Relaxed structures from a DFT study of S substituting for Ni at the Σ9 (221)[1-10] symmetric tilt grain boundary in CsCl-type NiAl

They can include metastable forms and reference structures, such as a clean host or a free molecule. Learned potentials proposed many of the starting structures, and made any amorphous part.

A periodic cell (Al84Ni83S), relaxed in r2SCAN with the first 21 atoms held:
168
Lattice="6.075 6.075 0 -6.075 6.075 0 0 0 27.7289" pbc="T T T"
Al -4.05 4.291 0.31
Al 0 4.291 0.31
Al 4.05 4.291 0.31
Ni 0 2.107 1.282
Ni -4.05 6.519 1.345
Ni 0 6.519 1.345
Ni 4.05 6.519 1.345
Ni -2.025 8.182 1.282
Ni 2.025 8.182 1.282
Ni -2.025 4.365 26.165
Ni 2.025 4.366 26.165
Ni 0 10.44 26.165
Ni -4.05 5.968 26.339
Ni 0 5.968 26.339
Ni 4.05 5.968 26.339
Al -2.025 2.268 27.45
Al 2.025 2.268 27.45
Al 0 8.343 27.45
Al 0 0.327 27.491
Al -2.025 6.402 27.491
Al 2.025 6.402 27.491
Al -2.025 5.565 2.274
Al 2.025 5.566 2.274
Al 0 11.638 2.275
Al -2.024 2.723 2.745
Al 2.023 2.723 2.745
Ni -4.052 4.19 2.734
Ni -0.002 4.192 2.731
Ni 4.048 4.19 2.733
Al 0 8.796 2.745
Ni -2.028 7.64 3.65
Ni 0 1.561 3.651
Ni 2.027 7.64 3.65
Al -4.05 6.238 4
Al -0.001 6.239 3.998
Al 4.049 6.238 3.998
Ni -2.027 4.783 4.522
Ni 2.024 4.782 4.521
Ni -0.002 10.854 4.523
Al -0.001 3.493 5.022
Al -2.027 9.567 5.029
Al 2.025 9.568 5.03
Ni -2.025 2.135 5.432
Ni 2.021 2.136 5.433
Ni -0.001 8.212 5.426
Al -0.001 0.769 5.943
Al -2.027 6.848 5.942
Al 2.023 6.848 5.942
Ni -4.051 5.513 6.402
Ni -0.002 5.511 6.395
Ni 4.048 5.512 6.4
Al -2.028 4.152 6.896
Al 2.022 4.153 6.896
Al -0.002 10.224 6.899
Ni -0.004 2.793 7.373
Ni -2.033 8.871 7.389
Ni 2.025 8.868 7.391
Al -4.054 7.533 7.835
Al -0.005 7.539 7.818
Al 4.048 7.532 7.832
Ni -0.002 0.094 8.341
Ni -2.033 6.171 8.349
Ni 2.024 6.173 8.348
Al -4.055 4.818 8.77
Al -0.005 4.814 8.762
Al 4.048 4.821 8.771
Ni -2.031 3.505 9.278
Ni 2.023 3.513 9.278
Ni -0.003 9.586 9.289
Al -0.005 2.081 9.751
Al -2.032 8.156 9.77
Al 2.021 8.153 9.777
Ni -0.009 6.792 10.1
Ni 4.054 6.785 10.145
Ni -4.059 6.779 10.15
Al -2.034 5.55 10.89
Al 2.025 5.559 10.886
Al -0.006 11.631 10.91
Ni -4.058 4.087 11.07
Ni -0.003 4.076 11.059
Ni 4.052 4.086 11.076
Al -2.029 2.739 11.59
Al 2.011 2.737 11.578
Al -0.005 8.818 11.582
Ni -0.005 1.733 12.282
Ni -0.006 6.133 12.395
Ni -2.023 7.808 12.361
Ni 2.001 7.828 12.409
Ni -4.058 6.156 12.5
Ni 4.047 6.159 12.498
Al 3.837 3.845 13.485
Al -3.873 3.876 13.5
Al -0.018 3.817 13.58
Al 1.99 5.771 13.64
Al -1.994 5.798 13.653
Al 0.004 11.954 13.67
Al 0.037 7.735 14.067
Al -4.047 7.895 14.171
Al 4.024 7.887 14.177
Ni -2.069 4.009 15.18
Ni 2.017 4.008 15.178
Ni 4.084 5.631 15.218
Ni -4.072 5.661 15.221
S -0.304 9.812 15.189
Ni -0.011 5.646 15.257
Al 2.038 6.624 16.137
Al 0.006 0.679 16.155
Al -2.046 6.603 16.157
Ni -0.002 8.015 16.542
Ni -4.072 7.981 16.609
Ni 4.077 7.974 16.614
Al -0.01 3.417 16.654
Al 2.164 9.427 16.785
Al -2.185 9.404 16.85
Ni 0.019 10.557 17.312
Ni -1.975 4.596 17.574
Ni 1.978 4.605 17.552
Al -4.069 5.939 17.874
Al -0.001 5.983 17.904
Al 4.059 5.951 17.889
Ni 0.001 1.357 18.423
Ni -2.039 7.383 18.397
Ni 2.023 7.399 18.383
Al -2.02 2.617 18.92
Al 2.01 2.622 18.92
Al -0.008 8.683 18.888
Ni 0.002 3.985 19.348
Ni -2.02 10.043 19.298
Ni 2.014 10.036 19.294
Al 2.031 5.336 19.845
Al -0.001 11.384 19.766
Al -2.037 5.326 19.852
Ni -4.077 6.649 20.268
Ni 4.077 6.65 20.282
Ni -0.002 6.661 20.292
Al -0.002 1.937 20.795
Al -2.034 8.01 20.778
Al 2.03 8.008 20.774
Ni -0.001 9.363 21.239
Ni -2.018 3.281 21.287
Ni 2.015 3.287 21.278
Al -4.056 4.617 21.702
Al -0.002 4.63 21.726
Al 4.051 4.617 21.704
Ni -2.032 5.979 22.243
Ni 2.025 5.981 22.242
Ni -0.002 12.045 22.227
Al -4.056 7.324 22.65
Al -0.003 7.336 22.654
Al 4.051 7.323 22.656
Ni -0.001 2.566 23.18
Ni -2.033 8.64 23.169
Ni 2.027 8.64 23.168
Al -0.002 10.046 23.637
Al -2.027 3.979 23.653
Al 2.022 3.979 23.651
Ni -4.057 5.337 24.015
Ni -0.003 5.344 24.029
Ni 4.049 5.336 24.017
Al -0.002 0.509 24.751
Al -2.03 6.59 24.753
Al 2.026 6.59 24.753
Ni 4.048 8.05 24.961
Ni -4.056 8.05 24.959
Ni -0.002 8.05 24.963
Al -0.001 3.289 25.511
Al -2.026 9.366 25.504
Al 2.023 9.367 25.504

A periodic cell (Al84Ni83S), relaxed in r2SCAN with the first 21 atoms held:
168
Lattice="6.075 6.075 0 -6.075 6.075 0 0 0 27.7289" pbc="T T T"
Al -4.05 4.291 0.31
Al 0 4.291 0.31
Al 4.05 4.291 0.31
Ni 0 2.107 1.282
Ni -4.05 6.519 1.345
Ni 0 6.519 1.345
Ni 4.05 6.519 1.345
Ni -2.025 8.182 1.282
Ni 2.025 8.182 1.282
Ni -2.025 4.365 26.165
Ni 2.025 4.366 26.165
Ni 0 10.44 26.165
Ni -4.05 5.968 26.339
Ni 0 5.968 26.339
Ni 4.05 5.968 26.339
Al -2.025 2.268 27.45
Al 2.025 2.268 27.45
Al 0 8.343 27.45
Al 0 0.327 27.491
Al -2.025 6.402 27.491
Al 2.025 6.402 27.491
Al -2.027 5.582 2.275
Al 2.025 5.586 2.275
Al 0.002 11.657 2.275
Al -2.02 2.739 2.734
Al 2.025 2.736 2.738
Ni -4.052 4.2 2.735
Ni 0.003 4.206 2.727
Ni 4.044 4.206 2.727
Al -0.006 8.814 2.735
Ni 0.009 1.58 3.656
Ni -2.035 7.656 3.657
Ni 2.024 7.675 3.652
Al -4.05 6.255 4.011
Al -0.001 6.265 3.99
Al 4.05 6.265 3.99
Ni -2.017 4.808 4.518
Ni 2.024 4.825 4.519
Ni -0.01 10.885 4.519
Al 0.007 3.522 5.016
Al -2.034 9.598 5.017
Al 2.023 9.609 5.04
Ni -2.024 2.175 5.406
Ni -0.003 8.249 5.408
Ni 2.024 2.167 5.46
Al 0 0.796 5.946
Al -2.028 6.87 5.947
Al 2.024 6.901 5.939
Ni -4.051 5.546 6.429
Ni 0.011 5.546 6.384
Ni 4.037 5.547 6.385
Al -2.02 4.195 6.886
Al 2.023 4.191 6.896
Al -0.01 10.27 6.887
Ni 0.01 2.832 7.365
Ni -2.04 8.908 7.366
Ni 2.021 8.954 7.421
Al -4.053 7.57 7.839
Al -0.014 7.571 7.791
Al 4.056 7.572 7.789
Ni 2.022 6.204 8.321
Ni 0.014 0.117 8.381
Ni -2.047 6.188 8.383
Al -4.055 4.873 8.843
Al 0.013 4.871 8.773
Al 4.03 4.871 8.773
Ni -1.962 3.525 9.219
Ni -0.07 9.599 9.221
Ni 2.022 3.552 9.303
Al 0.01 2.144 9.742
Al -2.042 8.218 9.742
Al 2.021 8.24 9.729
Ni 0.046 6.902 10.082
Ni 3.998 6.904 10.079
Ni -4.053 6.946 10.175
Al -1.958 5.634 10.828
Al -0.076 11.709 10.827
Al 2.022 5.623 10.869
Ni -0.048 4.111 11.103
Ni 4.091 4.112 11.104
Al -1.912 2.672 11.603
Al -0.122 8.748 11.603
Al 2.021 2.91 11.651
S 2.03 9.999 11.721
Ni 0.12 1.652 12.318
Ni -2.154 7.727 12.318
Ni -4.057 5.994 12.436
Ni -0.003 6.22 12.441
Ni 4.039 6.224 12.44
Ni 2.016 7.834 12.411
Al -0.002 3.792 13.594
Al 2.019 5.748 13.636
Al -2.036 9.867 13.594
Al -2.008 5.717 13.662
Al -0.03 11.79 13.66
Al -4.056 7.816 14.145
Al 2.019 9.673 14.058
Al -0.095 7.839 14.205
Al 4.133 7.839 14.207
Ni 2.019 3.948 15.149
Ni -1.995 3.955 15.21
Ni 0.014 5.618 15.226
Ni 4.026 5.617 15.226
Ni -0.042 10.031 15.21
Ni -4.055 5.64 15.253
Al -0.013 0.476 16.172
Al -2.022 6.552 16.173
Al 2.02 6.58 16.161
Al -0.001 3.325 16.645
Ni -4.054 7.939 16.605
Ni -0.004 7.932 16.636
Ni 4.048 7.931 16.637
Al -2.032 9.399 16.647
Al 2.021 9.403 16.803
Ni 2.022 4.478 17.526
Ni -2.014 4.497 17.575
Ni -0.017 10.572 17.575
Al -4.054 5.896 17.903
Al 0.004 5.883 17.896
Al 4.038 5.882 17.897
Ni -0.006 1.258 18.423
Ni -2.027 7.332 18.423
Ni 2.021 7.326 18.426
Al 2.021 2.548 18.911
Al -2.031 2.551 18.931
Al -0.001 8.626 18.931
Ni 0 3.902 19.325
Ni -2.031 9.977 19.325
Ni 2.022 9.996 19.354
Al 2.022 5.262 19.835
Al -2.023 5.274 19.853
Al -0.008 11.348 19.853
Ni -4.053 6.611 20.299
Ni 0.004 6.605 20.299
Ni 4.041 6.605 20.3
Al -0.006 1.887 20.797
Al -2.025 7.962 20.798
Al 2.022 7.962 20.802
Ni -2.032 3.242 21.288
Ni 2.022 3.238 21.271
Ni 0 9.317 21.288
Al -4.053 4.584 21.733
Al -0.002 4.576 21.722
Al 4.045 4.576 21.722
Ni -2.026 5.939 22.249
Ni 2.021 5.935 22.242
Ni -0.006 12.014 22.249
Al -4.053 7.288 22.671
Al 0 7.285 22.672
Al 4.045 7.285 22.673
Ni -0.005 2.528 23.182
Ni -2.025 8.604 23.182
Ni 2.022 8.604 23.187
Al -2.027 3.947 23.658
Al 2.023 3.943 23.651
Al -0.002 10.021 23.657
Ni -4.053 5.3 24.04
Ni -0.001 5.296 24.036
Ni 4.045 5.295 24.036
Al -0.004 0.491 24.753
Al -2.025 6.567 24.753
Al 2.023 6.564 24.751
Ni -4.053 8.035 24.97
Ni -0.001 8.036 24.971
Ni 4.046 8.035 24.971
Al -0.001 3.264 25.521
Al -2.026 9.339 25.521
Al 2.024 9.339 25.523

A periodic cell (Al84Ni83S), relaxed in r2SCAN with the first 21 atoms held:
168
Lattice="6.075 6.075 0 -6.075 6.075 0 0 0 27.7289" pbc="T T T"
Al -4.05 4.291 0.31
Al 0 4.291 0.31
Al 4.05 4.291 0.31
Ni 0 2.107 1.282
Ni -4.05 6.519 1.345
Ni 0 6.519 1.345
Ni 4.05 6.519 1.345
Ni -2.025 8.182 1.282
Ni 2.025 8.182 1.282
Ni -2.025 4.365 26.165
Ni 2.025 4.366 26.165
Ni 0 10.44 26.165
Ni -4.05 5.968 26.339
Ni 0 5.968 26.339
Ni 4.05 5.968 26.339
Al -2.025 2.268 27.45
Al 2.025 2.268 27.45
Al 0 8.343 27.45
Al 0 0.327 27.491
Al -2.025 6.402 27.491
Al 2.025 6.402 27.491
Al -2.025 5.59 2.284
Al 2.025 5.589 2.284
Al 0 11.666 2.282
Al -2.027 2.741 2.739
Al 2.025 2.741 2.739
Ni -4.053 4.208 2.737
Ni -0.002 4.206 2.737
Ni 4.049 4.209 2.737
Al -0.001 8.815 2.738
Ni -0.002 1.601 3.659
Ni -2.025 7.673 3.662
Ni 2.022 7.672 3.662
Al -4.051 6.269 4.003
Al -0.001 6.265 4.005
Al 4.048 6.27 4.003
Ni -2.028 4.82 4.535
Ni 2.024 4.821 4.535
Ni -0.002 10.9 4.53
Al -0.002 3.534 5.038
Al -2.024 9.609 5.034
Al 2.021 9.608 5.035
Ni -2.03 2.178 5.431
Ni 2.026 2.179 5.43
Ni -0.003 8.25 5.425
Al -0.002 0.818 5.946
Al -2.026 6.886 5.951
Al 2.021 6.886 5.951
Ni -4.055 5.55 6.41
Ni -0.003 5.548 6.418
Ni 4.05 5.551 6.41
Al -2.033 4.194 6.918
Al 2.025 4.194 6.918
Al -0.004 10.271 6.908
Ni -0.004 2.847 7.391
Ni -2.017 8.918 7.385
Ni 2.008 8.918 7.386
Al -4.052 7.591 7.825
Al -0.004 7.577 7.842
Al 4.042 7.592 7.825
Ni -0.005 0.164 8.342
Ni -2.029 6.222 8.354
Ni 2.02 6.221 8.354
Al -4.074 4.878 8.785
Al -0.005 4.871 8.794
Al 4.064 4.877 8.785
Ni -2.033 3.561 9.324
Ni 2.023 3.561 9.324
Ni -0.005 9.625 9.301
Al -0.005 2.183 9.767
Al -2.036 8.217 9.757
Al 2.026 8.217 9.757
Ni -4.095 6.918 10.137
Ni 4.085 6.916 10.137
Ni -0.005 6.875 10.225
Al -2.177 5.565 10.767
Al 2.165 5.564 10.769
Al -0.005 11.696 10.856
Ni -4.076 4.087 11.104
Ni 4.068 4.087 11.103
Ni -0.005 4.161 11.177
Al -2.046 2.802 11.672
Al 2.036 2.803 11.672
Al -0.005 9.045 11.695
S -0.011 6.11 12.237
Ni -0.005 1.702 12.278
Ni -1.973 7.755 12.312
Ni 1.963 7.756 12.311
Ni -4.012 6.179 12.448
Ni 3.998 6.178 12.449
Al -2.018 9.862 13.601
Al 2.005 9.861 13.602
Al -0.006 11.824 13.607
Al -2.043 5.724 13.671
Al 2.028 5.724 13.67
Al -0.006 3.617 13.758
Al -3.99 7.804 14.188
Al 3.979 7.804 14.188
Al -0.006 7.861 14.252
Ni -2.022 3.929 15.128
Ni 2.01 3.93 15.128
Ni -4.063 5.599 15.238
Ni 4.052 5.599 15.237
Ni -0.006 10.063 15.171
Ni -0.006 5.564 15.359
Al -0.005 0.493 16.15
Al -2.03 6.576 16.154
Al 2.021 6.576 16.154
Ni -4.051 7.936 16.608
Ni -0.004 7.949 16.639
Ni 4.043 7.936 16.608
Al -2.038 9.414 16.629
Al 2.029 9.414 16.63
Al -0.004 3.313 16.699
Ni -2.021 4.508 17.518
Ni 2.015 4.507 17.518
Ni -0.003 10.56 17.532
Al -4.057 5.894 17.884
Al -0.004 5.901 17.918
Al 4.048 5.894 17.884
Ni -0.005 1.275 18.402
Ni -2.032 7.355 18.405
Ni 2.024 7.355 18.404
Al -2.026 2.568 18.906
Al 2.017 2.568 18.907
Al -0.004 8.638 18.931
Ni -0.003 3.918 19.332
Ni -2.032 9.991 19.304
Ni 2.026 9.992 19.304
Al -2.03 5.279 19.826
Al 2.023 5.279 19.826
Al -0.004 11.351 19.827
Ni -4.054 6.616 20.281
Ni -0.003 6.613 20.299
Ni 4.047 6.617 20.281
Al -0.003 1.892 20.786
Al -2.03 7.972 20.787
Al 2.023 7.972 20.787
Ni -2.027 3.248 21.271
Ni 2.02 3.247 21.272
Ni -0.003 9.324 21.282
Al -4.052 4.586 21.709
Al -0.003 4.585 21.719
Al 4.045 4.586 21.709
Ni -2.029 5.943 22.235
Ni 2.021 5.943 22.235
Ni -0.004 12.016 22.235
Al -4.053 7.293 22.659
Al -0.003 7.294 22.667
Al 4.047 7.293 22.659
Ni -0.002 2.532 23.176
Ni -2.029 8.612 23.175
Ni 2.024 8.612 23.176
Al -2.027 3.951 23.648
Al 2.023 3.951 23.648
Al -0.002 10.027 23.651
Ni -4.052 5.307 24.027
Ni -0.003 5.305 24.032
Ni 4.046 5.308 24.027
Al -0.002 0.494 24.749
Al -2.027 6.57 24.749
Al 2.023 6.57 24.749
Ni -4.052 8.037 24.964
Ni -0.003 8.039 24.967
Ni 4.046 8.037 24.963
Al -0.001 3.269 25.515
Al -2.027 9.347 25.514
Al 2.025 9.346 25.515

A periodic cell (Al84Ni83S), relaxed in r2SCAN with the first 21 atoms held:
168
Lattice="6.075 6.075 0 -6.075 6.075 0 0 0 27.7289" pbc="T T T"
Al -4.05 4.291 0.31
Al 0 4.291 0.31
Al 4.05 4.291 0.31
Ni 0 2.107 1.282
Ni -4.05 6.519 1.345
Ni 0 6.519 1.345
Ni 4.05 6.519 1.345
Ni -2.025 8.182 1.282
Ni 2.025 8.182 1.282
Ni -2.025 4.365 26.165
Ni 2.025 4.366 26.165
Ni 0 10.44 26.165
Ni -4.05 5.968 26.339
Ni 0 5.968 26.339
Ni 4.05 5.968 26.339
Al -2.025 2.268 27.45
Al 2.025 2.268 27.45
Al 0 8.343 27.45
Al 0 0.327 27.491
Al -2.025 6.402 27.491
Al 2.025 6.402 27.491
Al -2.024 5.594 2.282
Al 2.025 5.591 2.283
Al -0.001 11.669 2.282
Al -2.026 2.744 2.735
Al 2.024 2.743 2.739
Ni -4.052 4.212 2.728
Ni -0.001 4.21 2.736
Ni 4.048 4.21 2.736
Al -0.001 8.819 2.735
Ni -0.005 1.603 3.66
Ni -2.023 7.677 3.66
Ni 2.024 7.677 3.656
Al -4.05 6.273 3.999
Al 0 6.272 4.003
Al 4.049 6.272 4.003
Ni -2.023 4.828 4.527
Ni 2.023 4.824 4.532
Ni -0.004 10.902 4.526
Al 0.001 3.54 5.038
Al -2.028 9.615 5.037
Al 2.024 9.622 5.02
Ni -2.024 2.189 5.418
Ni 2.024 2.182 5.423
Ni -0.004 8.265 5.418
Al -0.003 0.822 5.949
Al -2.024 6.897 5.95
Al 2.023 6.897 5.939
Ni -4.051 5.565 6.404
Ni 0.003 5.561 6.415
Ni 4.044 5.562 6.414
Al -2.023 4.208 6.91
Al 2.023 4.206 6.912
Al -0.006 10.283 6.91
Ni 2.023 8.936 7.343
Ni 0 2.855 7.394
Ni -2.031 8.931 7.394
Al -4.052 7.591 7.823
Al -0.006 7.611 7.813
Al 4.05 7.61 7.813
Ni 2.022 6.261 8.339
Ni -0.014 0.161 8.363
Ni -2.016 6.236 8.364
Al -4.053 4.892 8.752
Al 0 4.877 8.792
Al 4.043 4.877 8.791
Ni 2.022 3.53 9.296
Ni -2.037 3.585 9.329
Ni 0.006 9.662 9.33
Al 2.021 8.263 9.722
Al -0.001 2.179 9.783
Al -2.031 8.254 9.783
Ni -4.053 6.877 10.133
Ni -0.021 6.9 10.099
Ni 4.065 6.899 10.097
Al 2.021 5.594 10.755
Al -2.003 5.648 10.875
Al -0.029 11.722 10.876
Ni -4.052 4.224 11.064
Ni 0.038 4.18 11.145
Ni 4.006 4.181 11.145
Al -2.041 2.857 11.63
Al 0.008 8.932 11.63
Al 2.021 2.793 11.652
Ni -0.045 1.748 12.331
Ni -1.989 7.824 12.33
Ni -4.056 6.235 12.47
Ni 0.088 6.322 12.48
Ni 3.949 6.324 12.477
S 2.022 7.664 12.868
Al -0.043 3.806 13.615
Al 2.02 5.443 13.581
Al -2.014 5.778 13.625
Al -1.992 9.882 13.614
Al 2.019 9.988 13.609
Al -0.023 11.853 13.625
Al -4.055 7.867 14.207
Al -1.776 1.801 14.29
Al -0.261 7.877 14.29
Ni -2.041 3.984 15.146
Ni 0.007 10.059 15.146
Ni 2.021 3.938 15.231
Ni -4.055 5.649 15.242
Ni -0.02 5.627 15.211
Ni 4.062 5.627 15.214
Al 2.021 6.531 16.125
Al 0.004 0.468 16.186
Al -2.036 6.542 16.186
Al -0.013 3.325 16.649
Ni -4.052 7.937 16.643
Ni 0.015 7.93 16.634
Ni 4.03 7.93 16.634
Al -2.018 9.4 16.648
Al 2.022 9.408 16.617
Ni -2.031 4.47 17.543
Ni 0.002 10.546 17.541
Ni 2.023 4.472 17.574
Al -4.053 5.882 17.905
Al 0 5.873 17.891
Al 4.044 5.873 17.891
Ni -0.009 1.263 18.423
Ni -2.021 7.339 18.422
Ni 2.022 7.319 18.401
Al -2.032 2.544 18.927
Al 2.022 2.541 18.937
Al 0.002 8.62 18.927
Ni -0.005 3.902 19.331
Ni -2.024 9.976 19.331
Ni 2.023 9.976 19.32
Al -2.029 5.265 19.835
Al 2.023 5.265 19.847
Al -0.001 11.339 19.835
Ni -4.052 6.601 20.307
Ni -0.004 6.598 20.292
Ni 4.049 6.598 20.293
Al -0.004 1.882 20.799
Al -2.026 7.956 20.799
Al 2.022 7.955 20.789
Ni -2.028 3.238 21.279
Ni 2.022 3.234 21.289
Ni -0.002 9.312 21.278
Al -4.053 4.571 21.72
Al -0.003 4.574 21.723
Al 4.048 4.574 21.723
Ni -2.029 5.931 22.243
Ni 2.022 5.934 22.241
Ni -0.002 12.005 22.242
Al -4.052 7.28 22.675
Al -0.002 7.282 22.668
Al 4.048 7.282 22.667
Ni -0.001 2.525 23.183
Ni -2.028 8.599 23.183
Ni 2.023 8.6 23.179
Al -2.026 3.941 23.653
Al 2.023 3.944 23.656
Al -0.002 10.016 23.653
Ni -4.052 5.289 24.037
Ni -0.004 5.296 24.036
Ni 4.049 5.297 24.035
Al 0 0.488 24.751
Al -2.027 6.563 24.751
Al 2.023 6.563 24.75
Ni -4.052 8.034 24.971
Ni -0.003 8.033 24.968
Ni 4.048 8.032 24.968
Al -0.001 3.263 25.521
Al -2.026 9.338 25.521
Al 2.024 9.335 25.521

A periodic cell (Al84Ni83S), relaxed in r2SCAN with the first 21 atoms held:
168
Lattice="6.075 6.075 0 -6.075 6.075 0 0 0 27.7289" pbc="T T T"
Al -4.05 4.291 0.31
Al 0 4.291 0.31
Al 4.05 4.291 0.31
Ni 0 2.107 1.282
Ni -4.05 6.519 1.345
Ni 0 6.519 1.345
Ni 4.05 6.519 1.345
Ni -2.025 8.182 1.282
Ni 2.025 8.182 1.282
Ni -2.025 4.365 26.165
Ni 2.025 4.366 26.165
Ni 0 10.44 26.165
Ni -4.05 5.968 26.339
Ni 0 5.968 26.339
Ni 4.05 5.968 26.339
Al -2.025 2.268 27.45
Al 2.025 2.268 27.45
Al 0 8.343 27.45
Al 0 0.327 27.491
Al -2.025 6.402 27.491
Al 2.025 6.402 27.491
Al -2.024 5.571 2.271
Al 2.024 5.572 2.272
Al 0 11.652 2.268
Al -2.026 2.732 2.738
Al 2.025 2.732 2.737
Ni -4.051 4.2 2.726
Ni -0.002 4.197 2.731
Ni 4.048 4.201 2.725
Al -0.001 8.807 2.735
Ni 0 1.58 3.648
Ni -2.024 7.651 3.643
Ni 2.022 7.651 3.644
Al -4.049 6.254 3.988
Al 0 6.25 3.992
Al 4.049 6.255 3.988
Ni -2.024 4.798 4.518
Ni 2.022 4.799 4.519
Ni -0.001 10.874 4.506
Al 0 3.509 5.026
Al -2.028 9.586 5.012
Al 2.027 9.586 5.013
Ni -2.028 2.153 5.422
Ni 2.026 2.153 5.421
Ni -0.001 8.232 5.407
Al 0 0.792 5.932
Al -2.022 6.867 5.931
Al 2.021 6.867 5.932
Ni -4.044 5.533 6.379
Ni -0.001 5.53 6.396
Ni 4.043 5.533 6.379
Al -2.022 4.171 6.891
Al 2.02 4.171 6.891
Al -0.001 10.257 6.862
Ni -0.002 2.812 7.385
Ni -2.028 8.899 7.36
Ni 2.025 8.899 7.361
Al -4.048 7.555 7.815
Al -0.002 7.566 7.809
Al 4.045 7.555 7.816
Ni -0.001 0.123 8.328
Ni -2.016 6.2 8.331
Ni 2.013 6.2 8.331
Al -4.039 4.853 8.748
Al 4.036 4.853 8.749
Al -0.002 4.845 8.768
Ni -0.001 9.649 9.207
Ni -2.02 3.526 9.277
Ni 2.016 3.526 9.277
Al -2.032 8.198 9.73
Al 2.027 8.197 9.731
Al -0.002 2.093 9.758
Ni -4.039 6.82 10.126
Ni -0.003 6.838 10.123
Ni 4.034 6.82 10.127
Al -2.017 5.573 10.857
Al 2.012 5.573 10.857
Al -0.003 11.671 10.865
Ni -4.03 4.126 11.052
Ni -0.001 4.07 11.056
Ni 4.027 4.126 11.052
Al -0.003 8.936 11.445
Al -2.027 2.77 11.609
Al 2.021 2.769 11.609
Ni -0.004 1.72 12.323
Ni -1.99 7.8 12.256
Ni 1.984 7.8 12.257
Ni -0.004 6.083 12.421
Ni -4.066 6.194 12.457
Ni 4.059 6.193 12.458
Al -2.068 9.893 13.539
Al 2.06 9.894 13.54
Al -0.003 3.823 13.578
Al -2.048 5.775 13.606
Al 2.041 5.775 13.607
Al -0.003 11.806 13.635
Al -0.001 7.931 13.768
Al -4.077 7.879 14.174
Al 4.068 7.879 14.175
Ni -0.003 5.746 15.143
Ni -2.016 4.02 15.17
Ni 2.008 4.019 15.17
Ni -4.129 5.602 15.195
Ni 4.123 5.6 15.194
Ni -0.004 9.93 15.17
Al -0.003 0.578 16.145
S -0.011 7.881 16.058
Al -2.131 6.494 16.184
Al 2.125 6.494 16.184
Al -0.003 3.38 16.625
Ni -4.014 7.97 16.608
Ni 4.008 7.97 16.608
Al -2.11 9.513 16.713
Al 2.105 9.513 16.714
Ni 0 10.701 17.547
Ni -1.962 4.565 17.593
Ni 1.96 4.565 17.594
Al -4.075 5.937 17.934
Al 4.071 5.936 17.932
Al -0.002 5.917 17.966
Ni -0.002 1.289 18.413
Ni -2.091 7.286 18.485
Ni 2.089 7.285 18.485
Al -2.023 2.575 18.928
Al 2.019 2.575 18.929
Al -0.001 8.639 18.855
Ni -1.999 9.968 19.261
Ni 1.997 9.969 19.261
Ni -0.001 3.895 19.359
Al -2.042 5.266 19.884
Al 2.038 5.265 19.884
Al -0.002 11.354 19.851
Ni -4.062 6.62 20.328
Ni 4.059 6.619 20.327
Ni -0.001 6.653 20.274
Al -0.002 1.898 20.809
Al -2.03 7.981 20.807
Al 2.026 7.981 20.806
Ni -2.019 3.246 21.299
Ni 2.014 3.247 21.3
Ni -0.002 9.322 21.265
Al -4.055 4.574 21.717
Al -0.003 4.601 21.73
Al 4.05 4.574 21.717
Ni -0.004 12.019 22.227
Ni 2.023 5.95 22.261
Ni -2.031 5.95 22.261
Al -4.058 7.292 22.687
Al -0.003 7.302 22.665
Al 4.053 7.291 22.687
Ni -0.002 2.544 23.194
Ni -2.036 8.609 23.191
Ni 2.031 8.608 23.19
Al -0.002 10.018 23.645
Al -2.027 3.954 23.662
Al 2.022 3.954 23.663
Ni -4.06 5.293 24.034
Ni -0.003 5.314 24.038
Ni 4.054 5.292 24.033
Al -0.002 0.492 24.753
Al -2.033 6.57 24.757
Al 2.029 6.57 24.758
Ni -4.057 8.04 24.978
Ni -0.003 8.034 24.968
Ni 4.051 8.04 24.978
Al -0.001 3.271 25.525
Al -2.024 9.343 25.524
Al 2.023 9.342 25.525
